Relaxed structures: P4/nmm Ba2OTe(001) on I-4 Cu2ZnSnS4(100)

5 cells of Ba2OTe(001) on 2 of Cu2ZnSnS4(100), with [2-10] along [001]; the film is strained by −4.3% and −4.5% in the plane and +1.8% along its normal. The learned potential PET-MAD placed the film on the substrate, for up to three pairs of terminations. DFT then relaxed up to 6 Å on each side of the interface, with the rest of the substrate held and the rest of the film rigid, and the same atoms of each slab alone.

The interface (40 Ba, 36 Cu, 20 O, 72 S, 18 Sn, 20 Te and 18 Zn atoms), relaxed in r2SCAN+rVV10:
224
Lattice="0 10.7689 0 -10.7916 0 0 0 0 57.6" pbc="T T F"
S -8.949 4.797 7.026
S -3.553 4.797 7.026
S -7.422 6.274 7.13
S -2.027 6.274 7.13
Sn -8.668 8.341 8.24
Sn -3.272 8.341 8.24
Zn -5.405 5.524 8.416
Zn -0.009 5.524 8.416
Cu -8.528 3.329 8.616
Cu -3.132 3.329 8.616
Cu -10.445 10.395 9.005
Cu -5.049 10.395 9.005
S -9.293 1.409 9.548
S -3.897 1.409 9.548
S -6.723 4.079 9.701
S -1.327 4.079 9.701
S -6.783 9.297 9.713
S -1.387 9.297 9.713
S -9.54 6.74 9.924
S -4.144 6.74 9.924
Cu -8.086 5.37 11.019
Cu -2.69 5.37 11.019
Zn -8.018 10.751 11.012
Zn -2.622 10.751 11.012
Sn -10.755 2.68 11.104
Sn -5.36 2.68 11.104
Cu -5.447 8.118 11.166
Cu -0.051 8.118 11.166
S -6.726 6.667 12.371
S -1.33 6.667 12.371
S -9.498 9.521 12.381
S -4.102 9.521 12.381
S -6.78 1.289 12.497
S -1.385 1.289 12.497
S -9.333 4.083 12.48
S -3.938 4.083 12.48
Cu -5.396 0 13.776
Cu 0 0 13.776
Cu -8.094 2.692 13.776
Cu -2.698 2.692 13.776
Zn -5.396 5.385 13.776
Zn 0 5.385 13.776
Sn -8.094 8.077 13.776
Sn -2.698 8.077 13.776
S -9.399 1.3 15.047
S -4.003 1.3 15.047
S -6.823 4.085 15.081
S -1.428 4.085 15.081
S -9.486 6.684 15.204
S -4.091 6.684 15.204
S -6.666 9.469 15.169
S -1.27 9.469 15.169
Zn -8.094 0 16.474
Zn -2.698 0 16.474
Sn -5.396 2.692 16.474
Sn 0 2.692 16.474
Cu -8.094 5.385 16.474
Cu -2.698 5.385 16.474
Cu -5.396 8.077 16.474
Cu 0 8.077 16.474
S -6.701 6.684 17.745
S -1.305 6.684 17.745
S -9.521 9.469 17.779
S -4.125 9.469 17.779
S -6.789 1.3 17.902
S -1.393 1.3 17.902
S -9.364 4.085 17.867
S -3.968 4.085 17.867
Cu -5.396 0 19.172
Cu 0 0 19.172
Cu -8.094 2.692 19.172
Cu -2.698 2.692 19.172
Zn -5.396 5.385 19.172
Zn 0 5.385 19.172
Sn -8.094 8.077 19.172
Sn -2.698 8.077 19.172
S -9.399 1.3 20.442
S -4.003 1.3 20.442
S -6.823 4.085 20.477
S -1.428 4.085 20.477
S -9.486 6.684 20.6
S -4.091 6.684 20.6
S -6.666 9.469 20.565
S -1.27 9.469 20.565
Zn -8.094 0 21.87
Zn -2.698 0 21.87
Sn -5.396 2.692 21.87
Sn 0 2.692 21.87
Cu -8.094 5.385 21.87
Cu -2.698 5.385 21.87
Cu -5.396 8.077 21.87
Cu 0 8.077 21.87
S -6.701 6.684 23.14
S -1.305 6.684 23.14
S -9.521 9.469 23.175
S -4.125 9.469 23.175
S -6.789 1.3 23.298
S -1.393 1.3 23.298
S -9.364 4.085 23.263
S -3.968 4.085 23.263
Cu -5.396 0 24.568
Cu 0 0 24.568
Cu -8.094 2.692 24.568
Cu -2.698 2.692 24.568
Zn -5.396 5.385 24.568
Zn 0 5.385 24.568
Sn -8.094 8.077 24.568
Sn -2.698 8.077 24.568
S -4.006 1.286 25.831
S -9.447 1.361 25.807
S -6.786 4.05 25.862
S -1.448 4.106 25.901
S -6.644 9.464 25.95
S -9.527 6.71 25.97
S -4.077 6.672 26.006
S -1.282 9.477 25.958
Cu -8.08 5.43 27.144
Zn -8.15 0.021 27.161
Sn -5.357 2.675 27.302
Sn -10.766 2.772 27.316
Cu -0.109 8.007 27.312
Cu -5.381 8.058 27.327
Zn -2.765 10.72 27.289
Cu -2.719 5.386 27.389
S -9.426 9.352 28.41
S -6.795 6.705 28.481
S -9.28 4.204 28.607
S -1.35 6.69 28.641
S -4.001 9.338 28.632
S -6.867 1.291 28.711
S -1.564 1.453 28.704
S -4.034 4.097 28.781
Cu -0.087 10.743 29.042
Cu -5.861 10.214 29.348
Cu -7.739 3.073 29.746
Cu -2.221 3.374 29.824
Zn -5.578 5.454 29.967
Sn -7.691 8.505 30.046
Zn -10.6 5.661 30.096
Sn -2.487 8.189 30.37
S -0.678 3.913 31.242
S -4.249 6.665 31.315
S -9.364 7.22 31.301
S -7.12 4.297 31.446
Ba -9.328 2.624 33.442
Ba -4.796 0.299 33.485
Te -5.906 3.563 33.519
Ba -2.63 4.8 33.499
Ba -6.97 6.922 33.517
Ba -0.432 9.036 33.534
Te -8.05 10.183 34.013
Te -1.672 1.46 34.13
Te -10.229 5.822 34.299
Te -3.678 8.01 34.307
O -4.891 0.514 35.909
O -9.142 2.631 35.949
O -2.763 4.706 36.02
O -6.963 6.869 35.999
O -0.504 9.053 36.039
Ba -10.236 0.46 36.947
Ba -7.039 1.514 36.951
Ba -3.739 2.563 37.027
Ba -0.537 3.67 36.966
Ba -8.092 4.759 37.009
Ba -4.824 5.852 37.041
Ba -1.592 6.893 37.017
Ba -9.13 7.996 36.991
Ba -5.911 9.075 36.965
Ba -2.668 10.143 36.984
O -1.592 1.526 37.964
O -5.908 3.68 37.964
O -10.225 5.834 37.964
O -3.75 7.987 37.964
O -8.066 10.141 37.964
Te -4.832 0.448 40.027
Te -9.148 2.602 40.027
Te -2.673 4.756 40.027
Te -6.99 6.91 40.027
Te -0.515 9.063 40.027
Ba -1.593 1.525 40.421
Ba -5.91 3.679 40.421
Ba -10.226 5.833 40.421
Ba -3.751 7.987 40.421
Ba -8.068 10.14 40.421
Ba -4.828 0.45 43.737
Ba -9.145 2.604 43.737
Ba -2.67 4.758 43.737
Ba -6.986 6.911 43.737
Ba -0.511 9.065 43.737
Te -1.592 1.527 44.133
Te -5.909 3.681 44.133
Te -10.225 5.834 44.133
Te -3.75 7.988 44.133
Te -8.067 10.142 44.133
O -4.83 0.449 46.195
O -9.147 2.603 46.195
O -2.672 4.756 46.195
O -6.989 6.91 46.195
O -0.513 9.064 46.195
Ba -10.225 0.451 47.149
Ba -6.984 1.528 47.15
Ba -3.75 2.605 47.149
Ba -0.509 3.682 47.15
Ba -8.067 4.759 47.149
Ba -4.826 5.836 47.15
Ba -1.592 6.913 47.149
Ba -9.142 7.99 47.15
Ba -5.909 9.067 47.149
Ba -2.667 10.143 47.15
O -1.596 1.533 48.127
O -5.913 3.687 48.127
O -10.229 5.84 48.127
O -3.755 7.994 48.127
O -8.071 10.148 48.127
Te -4.839 0.455 50.145
Te -9.156 2.609 50.145
Te -2.681 4.763 50.145
Te -6.998 6.916 50.145
Te -0.523 9.07 50.145
Ba -1.601 1.532 50.529
Ba -5.918 3.686 50.529
Ba -10.234 5.84 50.529
Ba -3.759 7.993 50.529
Ba -8.076 10.147 50.529

The strained slab of P4/nmm Ba2OTe(001) alone (40 Ba, 20 O and 20 Te atoms), relaxed in r2SCAN+rVV10:
80
Lattice="0 10.7689 0 -10.7916 0 0 0 0 30.24" pbc="T T F"
Ba -4.841 0.46 6.668
Ba -9.157 2.614 6.669
Ba -2.682 4.767 6.667
Ba -6.999 6.922 6.667
Ba -0.524 9.075 6.669
Te -1.603 1.537 7.055
Te -5.919 3.692 7.054
Te -10.236 5.845 7.058
Te -3.761 7.998 7.055
Te -8.078 10.152 7.055
O -4.841 0.462 9.072
O -9.157 2.616 9.073
O -2.682 4.769 9.072
O -6.999 6.923 9.072
O -0.524 9.077 9.073
Ba -6.999 1.539 10.048
Ba -0.524 3.692 10.048
Ba -4.84 5.846 10.047
Ba -9.158 7.999 10.048
Ba -2.683 10.154 10.048
Ba -10.236 0.461 10.053
Ba -3.761 2.614 10.054
Ba -8.078 4.77 10.053
Ba -1.603 6.921 10.053
Ba -5.92 9.077 10.053
O -1.603 1.54 11.008
O -5.919 3.694 11.008
O -10.236 5.848 11.008
O -3.761 8.002 11.008
O -8.077 10.155 11.008
Te -4.843 0.462 13.072
Te -9.159 2.616 13.072
Te -2.684 4.77 13.072
Te -7.001 6.924 13.072
Te -0.526 9.078 13.072
Ba -1.604 1.539 13.466
Ba -5.921 3.693 13.466
Ba -10.237 5.847 13.466
Ba -3.762 8.001 13.466
Ba -8.079 10.155 13.466
Ba -4.839 0.464 16.781
Ba -9.156 2.618 16.781
Ba -2.681 4.772 16.781
Ba -6.997 6.926 16.781
Ba -0.522 9.079 16.781
Te -1.603 1.541 17.178
Te -5.92 3.695 17.178
Te -10.236 5.848 17.178
Te -3.761 8.002 17.178
Te -8.078 10.156 17.178
O -4.841 0.463 19.24
O -9.158 2.617 19.24
O -2.683 4.771 19.24
O -7 6.925 19.24
O -0.524 9.078 19.24
Ba -10.236 0.466 20.194
Ba -6.995 1.542 20.194
Ba -3.761 2.619 20.194
Ba -0.52 3.696 20.194
Ba -8.078 4.773 20.194
Ba -4.837 5.85 20.194
Ba -1.603 6.927 20.194
Ba -9.153 8.004 20.194
Ba -5.92 9.081 20.194
Ba -2.678 10.158 20.194
O -1.607 1.547 21.172
O -5.924 3.701 21.172
O -10.24 5.855 21.172
O -3.765 8.008 21.172
O -8.082 10.162 21.172
Te -4.85 0.469 23.19
Te -9.167 2.623 23.19
Te -2.692 4.777 23.19
Te -7.009 6.931 23.19
Te -0.534 9.084 23.19
Ba -1.612 1.546 23.573
Ba -5.929 3.7 23.573
Ba -10.245 5.854 23.573
Ba -3.77 8.008 23.573
Ba -8.087 10.161 23.573

The interface (40 Ba, 36 Cu, 20 O, 72 S, 18 Sn, 20 Te and 18 Zn atoms), relaxed in r2SCAN+rVV10:
224
Lattice="0 10.7689 0 -10.7916 0 0 0 0 60.48" pbc="T T F"
S -9.363 9.623 7.915
S -3.967 9.623 7.915
S -6.854 6.584 7.979
S -1.458 6.584 7.979
Sn -8.13 8.156 9.228
Sn -2.735 8.156 9.228
Cu -10.537 10.191 9.621
Cu -5.141 10.191 9.621
Zn -5.644 5.97 9.679
Zn -0.248 5.97 9.679
Cu -8.105 2.675 10.446
Cu -2.709 2.675 10.446
S -9.551 1.166 10.772
S -4.156 1.166 10.772
S -6.653 4.163 10.825
S -1.258 4.163 10.825
S -9.369 6.748 10.922
S -3.973 6.748 10.922
S -6.733 9.38 10.903
S -1.338 9.38 10.903
Cu -8.063 5.372 12.199
Cu -2.667 5.372 12.199
Cu -10.773 8.05 12.183
Cu -5.377 8.05 12.183
Zn -8.083 10.719 12.197
Zn -2.687 10.719 12.197
Sn -10.763 2.676 12.288
Sn -5.367 2.676 12.288
S -6.69 6.687 13.499
S -1.294 6.687 13.499
S -9.53 9.462 13.537
S -4.134 9.462 13.537
S -9.329 4.11 13.633
S -3.933 4.11 13.633
S -6.816 1.28 13.662
S -1.42 1.28 13.662
Cu -5.396 0 14.925
Cu 0 0 14.925
Cu -8.094 2.692 14.925
Cu -2.698 2.692 14.925
Zn -5.396 5.385 14.925
Zn 0 5.385 14.925
Sn -8.094 8.077 14.925
Sn -2.698 8.077 14.925
S -9.399 1.3 16.196
S -4.003 1.3 16.196
S -6.823 4.085 16.231
S -1.428 4.085 16.231
S -6.666 9.469 16.318
S -1.27 9.469 16.318
S -9.486 6.684 16.353
S -4.091 6.684 16.353
Zn -8.094 0 17.623
Zn -2.698 0 17.623
Sn -5.396 2.692 17.623
Sn 0 2.692 17.623
Cu -8.094 5.385 17.623
Cu -2.698 5.385 17.623
Cu -5.396 8.077 17.623
Cu 0 8.077 17.623
S -6.701 6.684 18.894
S -1.305 6.684 18.894
S -9.521 9.469 18.928
S -4.125 9.469 18.928
S -9.364 4.085 19.016
S -3.968 4.085 19.016
S -6.789 1.3 19.051
S -1.393 1.3 19.051
Cu -5.396 0 20.321
Cu 0 0 20.321
Cu -8.094 2.692 20.321
Cu -2.698 2.692 20.321
Zn -5.396 5.385 20.321
Zn 0 5.385 20.321
Sn -8.094 8.077 20.321
Sn -2.698 8.077 20.321
S -9.399 1.3 21.592
S -4.003 1.3 21.592
S -6.823 4.085 21.626
S -1.428 4.085 21.626
S -9.486 6.684 21.749
S -4.091 6.684 21.749
S -6.666 9.469 21.714
S -1.27 9.469 21.714
Zn -8.094 0 23.019
Zn -2.698 0 23.019
Sn -5.396 2.692 23.019
Sn 0 2.692 23.019
Cu -8.094 5.385 23.019
Cu -2.698 5.385 23.019
Cu -5.396 8.077 23.019
Cu 0 8.077 23.019
S -6.701 6.684 24.29
S -1.305 6.684 24.29
S -9.521 9.469 24.324
S -4.125 9.469 24.324
S -6.789 1.3 24.447
S -1.393 1.3 24.447
S -9.364 4.085 24.412
S -3.968 4.085 24.412
Cu -5.396 0 25.717
Cu 0 0 25.717
Cu -8.094 2.692 25.717
Cu -2.698 2.692 25.717
Zn -5.396 5.385 25.717
Zn 0 5.385 25.717
Sn -8.094 8.077 25.717
Sn -2.698 8.077 25.717
S -9.345 1.263 26.991
S -3.954 1.26 26.977
S -6.878 4.124 27.015
S -1.474 4.128 27.002
S -4.119 6.688 27.15
S -6.655 9.455 27.12
S -1.234 9.454 27.111
S -9.495 6.691 27.155
Sn -5.451 2.637 28.33
Sn -0.023 2.685 28.326
Cu -2.751 5.359 28.44
Zn -2.675 10.72 28.439
Cu -8.146 5.359 28.456
Cu -5.461 8.016 28.476
Cu -10.771 8.082 28.481
Zn -8.082 10.719 28.469
S -1.413 6.762 29.67
S -4.058 9.358 29.685
S -4.151 4.13 29.798
S -6.849 6.728 29.781
S -9.405 9.379 29.803
S -6.654 1.164 29.94
S -1.227 1.191 29.867
S -9.537 4.16 29.861
Cu -2.678 2.684 30.231
Cu -8.079 2.69 30.295
Zn -5.136 5.922 30.932
Zn -10.565 5.952 30.942
Cu -5.596 10.236 30.986
Cu -0.236 10.205 30.984
Sn -2.649 8.168 31.34
Sn -8.023 8.161 31.499
S -3.746 6.418 32.551
S -1.653 9.886 32.587
S -9.57 6.788 32.715
S -6.513 9.426 32.783
Ba -7.074 0.59 35.577
Ba -2.752 2.752 35.578
Ba -9.229 4.914 35.597
Ba -4.949 7.122 35.581
Ba -0.562 9.174 35.596
Te -5.989 3.845 35.93
Te -10.308 1.673 35.963
Te -1.682 5.976 36.04
Te -3.829 10.309 36.065
Te -8.157 8.135 36.156
O -7.068 0.616 38.008
O -2.756 2.761 37.983
O -9.23 4.898 38.019
O -4.915 7.064 38.03
O -0.597 9.222 38.047
Ba -1.675 0.603 38.994
Ba -4.909 1.68 38.986
Ba -8.15 2.755 38.997
Ba -0.602 3.835 38.99
Ba -3.836 4.917 38.984
Ba -7.074 5.992 39.001
Ba -10.309 7.064 39.016
Ba -2.756 8.143 38.998
Ba -5.991 9.223 39.009
Ba -9.224 10.295 39
O -10.309 1.682 39.975
O -5.992 3.835 39.975
O -1.676 5.989 39.975
O -8.151 8.143 39.975
O -3.834 10.297 39.975
Te -7.069 0.604 42.038
Te -2.752 2.757 42.038
Te -9.227 4.911 42.038
Te -4.911 7.065 42.038
Te -0.594 9.219 42.038
Ba -10.307 1.681 42.432
Ba -5.991 3.834 42.432
Ba -1.674 5.988 42.432
Ba -8.149 8.142 42.432
Ba -3.833 10.296 42.432
Ba -7.072 0.605 45.748
Ba -2.756 2.759 45.748
Ba -9.231 4.913 45.748
Ba -4.914 7.067 45.748
Ba -0.597 9.221 45.748
Te -10.308 1.682 46.145
Te -5.992 3.836 46.145
Te -1.675 5.99 46.145
Te -8.15 8.144 46.145
Te -3.833 10.297 46.145
O -7.07 0.604 48.206
O -2.754 2.758 48.206
O -9.229 4.912 48.206
O -4.912 7.066 48.206
O -0.595 9.22 48.206
Ba -1.675 0.607 49.16
Ba -4.917 1.684 49.161
Ba -8.15 2.761 49.16
Ba -0.6 3.838 49.161
Ba -3.833 4.915 49.16
Ba -7.075 5.991 49.161
Ba -10.308 7.068 49.16
Ba -2.758 8.145 49.161
Ba -5.992 9.222 49.16
Ba -9.233 10.299 49.161
O -10.304 1.688 50.139
O -5.988 3.842 50.139
O -1.671 5.996 50.139
O -8.146 8.15 50.139
O -3.829 10.303 50.139
Te -7.061 0.611 52.156
Te -2.745 2.764 52.156
Te -9.22 4.918 52.156
Te -4.903 7.072 52.156
Te -0.586 9.226 52.156
Ba -10.299 1.687 52.54
Ba -5.983 3.841 52.54
Ba -1.666 5.995 52.54
Ba -8.141 8.149 52.54
Ba -3.824 10.303 52.54
